Relaxed structures: I23 Bi12GeO20(100) on R-3m BaSiF6(10-10)

1 cell of Bi12GeO20(100) on 2 of BaSiF6(10-10), with [010] along [1-213]; the film is strained by −0.3% and −3.0% in the plane and +1.1% along its normal. The learned potential PET-MAD placed the film on the substrate, for up to three pairs of terminations. DFT then relaxed up to 6 Å on each side of the interface, with the rest of the substrate held and the rest of the film rigid, and the same atoms of each slab alone.

The strained slab of I23 Bi12GeO20(100) alone (48 Bi, 4 Ge and 80 O atoms), relaxed in r2SCAN+rVV10:
132
Lattice="6.9385 7.1311 0 -6.9385 7.1311 0 0 0 33.6" pbc="T T F"
O 0.152 4.87 6.878
O -2.839 5.215 6.879
Ge -1.343 5.044 7.728
Bi 2.015 5.626 7.727
Bi 2.235 11.592 7.728
O 2.898 3.818 7.817
O -5.586 6.269 7.816
Bi -0.11 8.404 8.143
Bi 4.364 8.818 8.144
O -0.665 1.04 8.31
O -2.02 9.05 8.308
O -1.522 3.629 8.805
O -1.163 6.461 8.803
O 3.788 6.832 9.023
O 0.464 10.389 9.025
Bi -3.665 7.313 9.449
Bi -2.479 10.793 9.421
Bi -0.209 13.557 9.421
Bi 0.977 2.776 9.452
O -4.077 4.958 9.716
O 1.392 5.131 9.717
O 0.771 7.877 10.083
O 3.48 9.344 10.083
O -5.685 7.63 10.347
O -3.94 9.588 10.347
Bi -2.605 3.937 11.01
Bi -0.083 6.152 11.009
Bi 3.5 7.255 11.078
O 5.569 7.596 11.053
O -1.32 9.623 11.052
Bi 0.75 9.964 11.081
O 0.209 3.193 11.404
O -2.896 6.895 11.4
O 4.14 5.115 11.814
O 0.107 12.104 11.813
Bi -0.298 1.446 12.671
O -4.024 4.186 12.7
O 1.332 5.904 12.702
Bi -2.394 8.642 12.666
Ge -1.345 12.175 12.827
O -2.189 2.264 12.971
Bi 2.182 4.022 12.982
Bi -4.875 6.067 12.98
O -0.503 7.825 12.97
O 5.59 6.481 13.855
O -1.342 10.74 13.857
O 0.421 3.354 14.198
O -3.114 6.731 14.196
Bi 3.29 7.229 14.615
Bi 0.958 9.988 14.617
Bi -2.429 3.681 14.658
Bi -0.263 6.41 14.658
O 2.879 5.043 14.826
O 1.37 12.176 14.824
O -5.831 7.752 15.344
O -3.796 9.467 15.346
O 1.278 7.579 15.432
O 2.97 9.642 15.433
O -1.354 2.241 15.949
O -1.337 7.849 15.951
Bi 0.79 2.672 16.148
Bi -3.483 7.417 16.145
Bi -2.64 11.035 16.096
Bi -0.049 13.316 16.093
O 3.994 6.879 16.563
O 0.254 10.34 16.565
O -2.77 5.016 16.894
O 0.079 5.071 16.894
O 2.915 4.186 17.809
O -5.606 5.904 17.811
Bi -0.298 8.577 17.78
Bi 4.544 8.642 17.776
Ge -1.346 5.044 17.936
O -0.503 0.694 18.079
Bi 2.063 6.067 18.09
O -2.189 9.395 18.08
Bi 2.182 11.153 18.092
O -1.342 3.609 18.966
O -1.349 6.481 18.965
O 3.824 6.731 19.305
O 0.421 10.485 19.308
Bi 0.958 2.857 19.727
Bi -3.649 7.229 19.724
Bi -2.429 10.812 19.767
Bi -0.263 13.541 19.768
O -4.06 5.043 19.936
O 1.37 5.045 19.933
O -5.661 7.579 20.541
O 1.107 7.752 20.453
O 3.143 9.467 20.456
O -3.968 9.642 20.542
O 5.602 7.849 21.06
O -1.354 9.372 21.058
Bi -2.64 3.904 21.205
Bi -0.049 6.185 21.203
Bi 3.455 7.417 21.254
Bi 0.79 9.803 21.257
O 0.22 3.21 21.636
O -2.911 6.879 21.636
O 4.204 5.164 22.108
O 0.039 12.063 22.104
Bi -0.283 1.509 22.872
O -4.023 4.164 22.891
O 1.324 5.923 22.897
Bi -2.41 8.581 22.865
O -2.224 2.284 23.143
O -0.471 7.802 23.14
Bi 2.243 4.092 23.208
Bi -4.938 5.992 23.214
Ge -1.347 12.18 23.169
O 0.419 3.43 24.33
O 5.85 6.42 24.258
O -3.112 6.656 24.337
O -1.597 10.817 24.267
Bi -2.493 3.522 24.884
Bi -0.218 6.556 24.877
O 2.914 5.056 25.004
O 1.316 12.152 25.003
Bi 3.472 7.246 25.197
Bi 0.741 9.963 25.208
O -5.742 7.765 25.497
O -3.876 9.457 25.468
O 1.377 7.514 25.749
O 2.853 9.676 25.737
O -1.344 1.98 25.872
O -1.339 8.119 25.857
Bi 0.685 2.544 26.183
Bi -3.374 7.56 26.183
Bi -2.605 11.088 26.318
Bi -0.101 13.267 26.306
O 4.537 6.202 26.724
O -0.311 11.014 26.738

The interface (18 Ba, 48 Bi, 108 F, 4 Ge, 80 O and 18 Si atoms), relaxed in r2SCAN+rVV10:
276
Lattice="6.9385 7.1311 0 -6.9385 7.1311 0 0 0 53.76" pbc="T T F"
F -2.319 7.128 6.714
F 4.619 7.128 6.714
F -0.245 1.175 7.372
F -0.235 5.965 7.373
F -0.245 8.306 7.372
F -0.235 13.097 7.373
Si -1.248 7.133 8.008
Si 5.69 7.133 8.008
Ba -4.761 7.133 8.189
Ba 2.178 7.133 8.189
F -2.25 5.926 8.737
F 4.688 5.926 8.737
F -2.258 8.334 8.735
F 4.68 8.334 8.735
F 0.153 3.567 8.837
F 0.153 10.698 8.837
F 2.195 2.389 9.374
F 2.198 4.743 9.372
F 2.195 9.521 9.374
F 2.198 11.874 9.372
F -0.284 7.136 9.452
F 6.655 7.136 9.452
Si 1.205 3.567 10.118
Si 1.205 10.698 10.118
Ba -2.217 3.567 10.153
Ba -2.217 10.698 10.153
F 0.265 2.373 10.876
F 0.264 4.763 10.874
F -4.483 7.131 10.875
F 2.455 7.131 10.875
F 0.265 9.504 10.876
F 0.264 11.894 10.874
F 2.275 3.567 11.436
F 2.275 10.698 11.436
F -2.479 5.947 11.553
F 4.459 5.947 11.553
F -2.481 8.313 11.552
F 4.457 8.313 11.552
Si -3.473 7.131 12.247
Ba -0.015 7.134 12.214
Si 3.466 7.131 12.247
Ba 6.924 7.134 12.214
F -2.156 3.565 12.931
F -4.469 5.944 12.929
F 2.47 5.944 12.929
F -4.469 8.319 12.929
F 2.47 8.319 12.929
F -2.156 10.697 12.931
F -0.157 2.378 13.617
F -0.157 4.753 13.617
F -2.47 7.131 13.615
F 4.469 7.131 13.615
F -0.157 9.509 13.617
F -0.157 11.884 13.617
Si -1.156 3.565 14.302
Ba 2.313 3.566 14.302
Si -1.156 10.697 14.302
Ba 2.313 10.697 14.302
F -2.156 2.378 14.988
F -2.156 4.753 14.988
F -6.782 7.131 14.99
F 0.157 7.131 14.99
F -2.156 9.509 14.988
F -2.156 11.884 14.988
F -0.157 3.565 15.674
F -4.782 5.944 15.675
F 2.156 5.944 15.675
F -4.782 8.319 15.675
F 2.156 8.319 15.675
F -0.157 10.697 15.674
Si -5.782 7.131 16.361
Ba -2.313 7.131 16.361
Si 1.156 7.131 16.361
Ba 4.626 7.131 16.361
F 0.157 1.188 17.047
F 2.47 3.566 17.048
F 0.157 5.944 17.047
F 0.157 8.319 17.047
F 2.47 10.697 17.048
F 0.157 13.075 17.047
F -2.47 4.753 17.734
F 4.469 4.753 17.734
F -4.782 7.131 17.732
F 2.156 7.131 17.732
F -2.47 9.509 17.734
F 4.469 9.509 17.734
Si -3.469 3.566 18.419
Ba 0 3.566 18.419
Si 3.469 3.566 18.419
Ba 0 10.697 18.419
F -4.469 4.753 19.105
F 2.47 4.753 19.105
F -2.156 7.131 19.107
F 4.783 7.131 19.107
F -4.469 9.509 19.105
F 2.47 9.509 19.105
F -0.157 1.188 19.793
F -2.47 3.565 19.791
F -0.157 5.944 19.793
F -0.157 8.319 19.793
F -2.47 10.697 19.791
F -0.157 13.075 19.793
Ba 2.33 7.138 20.434
Si -1.157 7.133 20.465
Si 5.787 7.125 20.49
Ba -4.661 7.121 20.576
F 4.763 5.933 21.126
F -2.143 5.95 21.174
F -2.143 8.319 21.159
F 4.771 8.309 21.164
F 0.097 3.586 21.26
F 0.122 10.727 21.345
F 2.105 2.378 21.798
F -0.135 7.128 21.828
F 6.764 7.121 21.839
F 2.088 4.768 21.901
F 2.114 9.536 21.892
F 2.145 11.918 21.942
Ba -2.357 3.553 22.493
Ba -2.313 10.709 22.529
Si 1.153 3.53 22.588
Si 1.18 10.728 22.69
F 2.741 7.169 23.067
F 0.151 2.352 23.293
F 0.144 4.689 23.366
F 0.214 9.499 23.398
F 0.218 11.857 23.444
F -4.364 7.253 23.463
F 4.74 5.972 23.756
F 2.186 3.47 23.885
F -2.213 8.272 23.918
F -2.462 5.875 24.045
F 4.626 8.389 24.01
F 2.271 10.665 23.964
Si 3.691 7.045 24.449
Ba 0.167 7.066 24.449
Si -3.276 7.209 24.75
F 2.703 5.788 24.999
F 2.57 8.104 25.219
Ba 0.34 0.672 25.44
F -4.014 8.529 25.463
F -4.345 6.205 25.606
F 4.647 6.984 25.875
F -2.127 7.135 25.999
Bi 4.025 9.517 27.134
O -0.623 2.586 27.189
O 0.463 7.041 27.3
O -2.988 4.442 27.489
Bi 0.332 9.455 27.468
Bi 2.459 6.437 27.697
Bi -0.762 5.114 27.786
O 0.868 11.51 28.091
O -0.027 14.12 28.055
O 1.51 4.575 28.259
O 2.15 8.879 28.272
Bi -4.162 5.93 28.427
O -4.86 8.639 28.386
O -2.062 6.647 28.937
O 4.621 8.68 28.978
Bi -0.794 12.463 29.032
Bi -0.049 1.739 29.071
Bi -3.813 10.225 29.06
O -0.724 9.546 29.249
O 2.965 6.286 29.735
O -0.865 4.276 29.829
O -3.832 4.694 30.194
Bi -1.262 7.84 30.566
Bi 3.685 8.021 30.809
O 0.394 12.367 30.791
O 2.033 3.478 30.862
Ge -2.237 4.483 30.928
O -3.065 8.799 30.909
O 5.55 7.14 31.039
Bi 1.231 5.412 31.091
Bi 1.301 10.485 31.117
O -2.285 3.039 31.918
O -2.04 5.899 31.951
O 2.93 5.997 32.317
O -0.446 9.879 32.287
Bi 0.083 2.189 32.691
Bi -4.524 6.561 32.688
Bi -3.305 10.144 32.731
Bi -1.138 12.873 32.732
O 0.495 4.377 32.898
O 2.004 11.506 32.9
O 0.232 7.084 33.417
O 2.268 8.8 33.42
O -6.536 6.911 33.506
O -4.844 8.974 33.507
O 4.726 7.181 34.025
O -2.229 8.704 34.023
Bi -0.924 5.517 34.167
Bi 2.58 6.75 34.218
Bi -0.085 9.135 34.222
Bi 3.424 10.368 34.169
O -0.621 2.542 34.638
O -3.82 6.211 34.637
O 3.293 4.349 34.968
O -0.796 11.534 34.967
Bi -3.269 7.974 35.849
O 0.457 5.236 35.885
Bi 5.765 7.909 35.854
O 2.039 10.65 35.883
Ge -2.221 11.507 36.01
Bi 1.307 3.354 36.165
O -1.378 7.158 36.153
O 3.875 8.727 36.154
Bi 1.188 12.53 36.163
O 4.715 5.813 37.038
O -2.217 10.072 37.04
O -0.454 2.686 37.381
O -3.99 6.064 37.379
Bi -1.138 5.742 37.841
Bi 2.415 6.561 37.798
Bi 0.083 9.32 37.8
Bi 3.634 10.144 37.84
O 2.004 4.375 38.009
O 0.495 11.508 38.007
O -6.706 7.084 38.526
O -4.671 8.8 38.529
O 0.403 6.911 38.615
O 2.095 8.974 38.616
O -2.212 7.181 39.134
O 4.709 8.704 39.132
Bi -0.085 2.004 39.331
Bi -4.359 6.75 39.328
Bi -3.515 10.368 39.278
Bi -0.924 12.648 39.276
O 3.119 6.211 39.746
O -0.621 9.673 39.747
O -3.645 4.349 40.077
O -0.796 4.403 40.077
O 2.039 3.519 40.992
Bi -1.173 7.909 40.963
Bi 3.669 7.974 40.958
O 0.457 12.367 40.994
Ge -2.221 4.376 41.119
Bi 1.188 5.399 41.272
O 5.561 7.158 41.262
O -3.064 8.727 41.263
Bi 1.307 10.485 41.275
O -2.179 2.901 42.093
O -2.261 5.852 42.094
O 2.949 6.013 42.529
O -0.454 9.868 42.531
Bi -0.049 2.261 42.875
O 0.248 4.349 42.919
Bi -4.389 6.493 42.879
Bi -3.238 10.178 42.925
O 2.251 11.536 42.919
Bi -1.2 12.839 42.927
O 0.267 7.059 43.587
O 2.231 8.82 43.584
O 1.971 2.231 43.89
O 0.527 13.656 43.894
O 4.813 7.196 44.238
O -2.314 8.69 44.239
Bi -0.937 5.604 44.529
Bi 2.502 6.771 44.487
Bi -0.01 9.112 44.49
Bi 3.433 10.275 44.527
O -0.53 2.505 44.929
O -3.914 6.249 44.936
O 3.321 4.267 45.106
O -0.824 11.611 45.103
O 1.713 10.777 45.646
O 0.776 5.095 45.652
Bi 1.441 3.181 45.819
Bi 1.058 12.696 45.821
O -1.055 7.18 46.138
O 3.556 8.703 46.141
Bi 5.36 7.802 46.219
Bi -2.858 8.081 46.221
Ge -2.22 11.507 46.204
O 4.657 5.889 47.047
O -2.152 9.994 47.046

The strained slab of I23 Bi12GeO20(100) alone (48 Bi, 4 Ge and 80 O atoms), relaxed in r2SCAN+rVV10:
132
Lattice="6.9385 7.1311 0 -6.9385 7.1311 0 0 0 33.6" pbc="T T F"
Bi 4.228 9.477 6.795
O -0.599 2.832 7.136
O -2.954 4.412 7.102
Bi 0.353 9.395 7.331
Bi 2.426 6.482 7.521
Bi -0.7 5.116 7.558
O 2.321 8.98 7.844
O 0.834 11.463 7.825
O 1.577 4.558 7.946
O -6.761 6.963 7.994
O 0.506 7.117 8.005
Bi -4.189 5.907 8.102
O -4.765 8.67 8.191
O -2.186 6.749 8.604
O 4.724 8.509 8.614
Bi -0.773 12.481 8.81
Bi 0.07 1.739 8.858
Bi -3.741 10.265 8.875
O -0.641 9.613 9.148
O 3.135 6.214 9.435
O -0.864 4.415 9.589
O -3.841 4.72 9.877
Bi -1.279 7.808 10.258
Bi 3.752 8.045 10.488
O 2.041 3.529 10.629
O 0.383 12.343 10.579
Ge -2.27 4.516 10.664
O -3.04 8.844 10.689
Bi 1.253 5.461 10.882
O 5.598 7.205 10.851
Bi 1.288 10.47 10.905
O -2.298 3.031 11.589
O -2.099 5.891 11.736
O 2.96 6.058 12.067
O -0.435 9.902 12.072
Bi 0.097 2.219 12.46
Bi -4.51 6.591 12.458
Bi -3.291 10.174 12.501
Bi -1.124 12.903 12.502
O 0.509 4.407 12.667
O 2.018 11.536 12.669
O 0.246 7.114 13.187
O 2.281 8.829 13.19
O -6.522 6.941 13.275
O -4.83 9.004 13.276
O 4.74 7.211 13.794
O -2.215 8.734 13.792
Bi -0.91 5.547 13.937
Bi 3.438 10.398 13.939
Bi 2.594 6.779 13.988
Bi -0.071 9.165 13.991
O -0.607 2.571 14.408
O -3.806 6.241 14.406
O 3.307 4.379 14.738
O -0.783 11.564 14.737
Bi 5.779 7.939 15.623
Bi -3.256 8.004 15.619
O 0.471 5.266 15.654
O 2.053 10.68 15.652
Ge -2.207 11.537 15.78
Bi 1.321 3.384 15.935
O -1.364 7.188 15.922
O 3.888 8.757 15.924
Bi 1.202 12.56 15.933
O 4.729 5.843 16.808
O -2.203 10.102 16.809
O -3.976 6.093 17.148
O -0.44 2.716 17.151
Bi -1.124 5.772 17.611
Bi 2.429 6.591 17.567
Bi 0.097 9.35 17.57
Bi 3.648 10.174 17.61
O 2.018 4.405 17.779
O 0.509 11.538 17.776
O -6.692 7.114 18.296
O -4.657 8.829 18.299
O 0.417 6.941 18.384
O 2.109 9.004 18.385
O -2.198 7.211 18.903
O 4.723 8.734 18.901
Bi -3.501 10.397 19.048
Bi -0.91 12.678 19.046
Bi -0.071 2.034 19.101
Bi -4.345 6.779 19.097
O 3.133 6.241 19.516
O -0.607 9.703 19.517
O -3.631 4.379 19.847
O -0.783 4.433 19.846
Bi -1.159 7.939 20.732
Bi 3.683 8.004 20.728
O 2.053 3.549 20.762
O 0.471 12.397 20.763
Ge -2.207 4.406 20.889
Bi 1.202 5.429 21.042
O 5.575 7.188 21.031
O -3.05 8.757 21.033
Bi 1.321 10.515 21.044
O -2.165 2.931 21.863
O -2.247 5.881 21.863
O 2.963 6.043 22.299
O -0.44 9.898 22.3
Bi -0.035 2.291 22.645
Bi -4.375 6.523 22.648
O 0.262 4.379 22.688
Bi -3.224 10.208 22.694
O 2.264 11.566 22.688
Bi -1.186 12.869 22.697
O 0.281 7.089 23.356
O 2.245 8.85 23.353
O 1.985 2.261 23.659
O 0.541 13.686 23.663
O 4.827 7.226 24.008
O -2.301 8.72 24.008
Bi -0.923 5.634 24.299
Bi 2.516 6.8 24.257
Bi 0.004 9.142 24.26
Bi 3.447 10.305 24.297
O -0.516 2.534 24.698
O -3.9 6.279 24.706
O 3.335 4.297 24.876
O -0.81 11.641 24.872
O 0.79 5.125 25.421
O 1.727 10.807 25.416
Bi 1.455 3.211 25.588
Bi 1.072 12.726 25.59
O -1.042 7.21 25.907
O 3.57 8.733 25.91
Bi 5.374 7.832 25.989
Bi -2.844 8.111 25.991
Ge -2.206 11.537 25.974
O 4.671 5.919 26.817
O -2.139 10.024 26.815
